Relaxed point defects in RbBiPb2Se4 (R-3m)

Each is one defect in a periodic cell, named by the atoms that it adds and removes. Nearby atoms may have rearranged, and its site needn't be the most stable one. Unless it was free, the lattice is the bulk crystal's, which may come from another functional.

One Pb vacancy (Bi8Pb15Rb8Se32), relaxed in r2SCAN:
63
Lattice="-2.1588 11.2177 0 10.7942 3.7392 0 -2.1588 -16.2033 -15.5313" pbc="T T T"
Rb 4.337 -12.399 -15.496
Rb 2.163 -8.924 -15.32
Se 8.603 -9.979 -13.195
Se 2.175 -6.264 -13.159
Se -2.155 -6.219 -13.191
Se 6.477 -6.223 -13.204
Se -0.009 -2.507 -13.173
Se 4.309 -2.547 -13.166
Se -0.025 -10.022 -13.105
Se 4.344 -9.986 -13.074
Pb -2.164 -3.73 -11.667
Pb 6.473 -3.744 -11.666
Pb -0.001 -7.492 -11.604
Pb 4.332 -7.455 -11.6
Pb 8.59 -7.521 -11.618
Pb 2.157 -3.766 -11.626
Pb -0.001 -0.031 -11.572
Pb 4.331 -0.029 -11.575
Se -0.052 -5.004 -9.39
Se 4.295 -4.975 -9.401
Se 8.701 -4.997 -9.378
Se 2.208 -1.284 -9.392
Se 6.454 -1.306 -9.361
Se -2.181 -1.234 -9.385
Se 4.343 2.428 -9.422
Se -0.034 2.469 -9.401
Bi 2.16 -6.299 -7.76
Bi 4.383 -2.448 -7.798
Bi -2.223 1.296 -7.822
Bi 6.455 1.321 -7.76
Bi -0.058 -2.562 -7.696
Bi 8.675 -2.458 -7.703
Bi 2.239 1.159 -7.748
Bi 4.254 5.016 -7.73
Se 4.321 -0.011 -6.153
Se 6.469 -3.83 -6.15
Se 8.65 0.013 -6.122
Se -2.152 3.723 -6.117
Se 6.445 3.739 -6.129
Se 2.159 3.762 -6.143
Se 2.002 -3.841 -6.026
Se 0.163 -0.072 -6.02
Pb 2.091 -1.116 -4.084
Pb -2.094 6.362 -4.036
Pb 4.422 2.384 -3.859
Pb -0.015 2.573 -3.863
Pb 2.319 6.286 -3.913
Pb 6.326 6.263 -3.901
Pb 8.527 2.534 -3.824
Se 3.164 8.784 -2.538
Se 5.571 8.752 -2.509
Se 2.139 1.208 -2.374
Se 4.293 4.905 -2.388
Se -0.009 5.089 -2.368
Se 8.611 5.114 -2.354
Se -2.104 8.748 -2.421
Se 6.509 1.414 -2.265
Rb 2.248 11.189 -0.073
Rb 6.435 11.183 -0.089
Rb 2.119 3.697 -0.019
Rb 10.745 3.728 -0.021
Rb 0.101 7.529 -0.016
Rb 8.549 7.545 -0.015
